Relaxed structures: BaSrZnP2

In BaSrZnP2, every Zn atom was replaced by Cu, Cd or Hg. Each began in the structure of BaSrZnP2, and the atoms and the lattice relaxed within its symmetry.

BaSrZnP2 (Cmc21), relaxed in PBEsol (Quantum ESPRESSO):
{"group": "Cmc2_1", "cell": {"a": 4.246, "b": 16.501, "c": 7.386}, "sites": [["Ba", "4a", 0, 0.2063, 0.9951], ["P", "4a", 0, 0.1585, 0.398], ["P", "4a", 0, 0.4435, 0.471], ["Sr", "4a", 0, 0.0323, 0.6755], ["Zn", "4a", 0, 0.4112, 0.825]]}

BaSrZnP2 (Cmc21), relaxed in LDA (SIESTA):
{"group": "Cmc2_1", "cell": {"a": 4.226, "b": 16.4, "c": 7.33}, "sites": [["Ba", "4a", 0, 0.2062, 0.9961], ["P", "4a", 0, 0.1594, 0.3998], ["P", "4a", 0, 0.4429, 0.4701], ["Sr", "4a", 0, 0.0324, 0.675], ["Zn", "4a", 0, 0.411, 0.8237]]}

BaSrCuP2 (Cmc21), relaxed in PBEsol (Quantum ESPRESSO):
{"group": "Cmc2_1", "cell": {"a": 4.096, "b": 17.199, "c": 7.383}, "sites": [["Ba", "4a", 0, 0.2146, 0.003], ["Cu", "4a", 0, 0.3889, 0.7876], ["P", "4a", 0, 0.1483, 0.3964], ["P", "4a", 0, 0.4276, 0.489], ["Sr", "4a", 0, 0.026, 0.6887]]}

BaSrCuP2 (Cmc21), relaxed in LDA (SIESTA) (doubtful: it relaxed to a cell whose proportions differ from the given one's by over 8%):
{"group": "Cmc2_1", "cell": {"a": 4.17, "b": 16.044, "c": 7.337}, "sites": [["Ba", "4a", 0, 0.2123, 0.9961], ["Cu", "4a", 0, 0.4116, 0.8193], ["P", "4a", 0, 0.1494, 0.3842], ["P", "4a", 0, 0.443, 0.4812], ["Sr", "4a", 0, 0.0333, 0.6838]]}

BaSrCdP2 (Cmc21), relaxed in PBEsol (Quantum ESPRESSO):
{"group": "Cmc2_1", "cell": {"a": 4.378, "b": 17.002, "c": 7.416}, "sites": [["Ba", "4a", 0, 0.203, 0.9971], ["Cd", "4a", 0, 0.4066, 0.8238], ["P", "4a", 0, 0.1681, 0.4142], ["P", "4a", 0, 0.4425, 0.4624], ["Sr", "4a", 0, 0.0335, 0.6671]]}

BaSrCdP2 (Cmc21), relaxed in LDA (SIESTA):
{"group": "Cmc2_1", "cell": {"a": 4.348, "b": 16.895, "c": 7.341}, "sites": [["Ba", "4a", 0, 0.2026, 0.9964], ["Cd", "4a", 0, 0.4065, 0.8243], ["P", "4a", 0, 0.1686, 0.4161], ["P", "4a", 0, 0.442, 0.4613], ["Sr", "4a", 0, 0.0331, 0.6667]]}

BaSrHgP2 (Cmc21), relaxed in PBEsol (Quantum ESPRESSO):
{"group": "Cmc2_1", "cell": {"a": 4.373, "b": 16.981, "c": 7.4}, "sites": [["Ba", "4a", 0, 0.2028, 0.9989], ["Hg", "4a", 0, 0.4049, 0.8241], ["P", "4a", 0, 0.1688, 0.4181], ["P", "4a", 0, 0.4409, 0.4585], ["Sr", "4a", 0, 0.0317, 0.6651]]}

BaSrHgP2 (Cmc21), relaxed in LDA (SIESTA):
{"group": "Cmc2_1", "cell": {"a": 4.346, "b": 16.798, "c": 7.335}, "sites": [["Ba", "4a", 0, 0.2027, 0.9996], ["Hg", "4a", 0, 0.4057, 0.8235], ["P", "4a", 0, 0.1694, 0.4177], ["P", "4a", 0, 0.4409, 0.4585], ["Sr", "4a", 0, 0.0326, 0.6654]]}

BaSrCdP2 (Cmc21), held on the lattice of BaSrZnP2, relaxed in r2SCAN (VASP):
{"group": "Cmc2_1", "cell": {"a": 4.295, "b": 16.714, "c": 7.512}, "sites": [["Ba", "4a", 0, 0.2029, 0.0006], ["Cd", "4a", 0, 0.4071, 0.8222], ["P", "4a", 0, 0.1691, 0.411], ["P", "4a", 0, 0.4425, 0.463], ["Sr", "4a", 0, 0.0363, 0.6679]]}

BaSrCdP2 (Cmc21), held on the lattice of BaSrZnP2, relaxed in PBEsol (Quantum ESPRESSO):
{"group": "Cmc2_1", "cell": {"a": 4.247, "b": 16.499, "c": 7.386}, "sites": [["Ba", "4a", 0, 0.2028, 0.4999], ["Cd", "4a", 0, 0.4068, 0.6779], ["P", "4a", 0, 0.17, 0.0879], ["P", "4a", 0, 0.4424, 0.0374], ["Sr", "4a", 0, 0.0364, 0.8321]]}

BaSrCdP2 (Cmc21), held on the lattice of BaSrZnP2, relaxed in LDA (SIESTA):
{"group": "Cmc2_1", "cell": {"a": 4.227, "b": 16.397, "c": 7.33}, "sites": [["Ba", "4a", 0, 0.2025, 0.5], ["Cd", "4a", 0, 0.4068, 0.6775], ["P", "4a", 0, 0.1704, 0.0866], ["P", "4a", 0, 0.4419, 0.0384], ["Sr", "4a", 0, 0.0361, 0.8328]]}
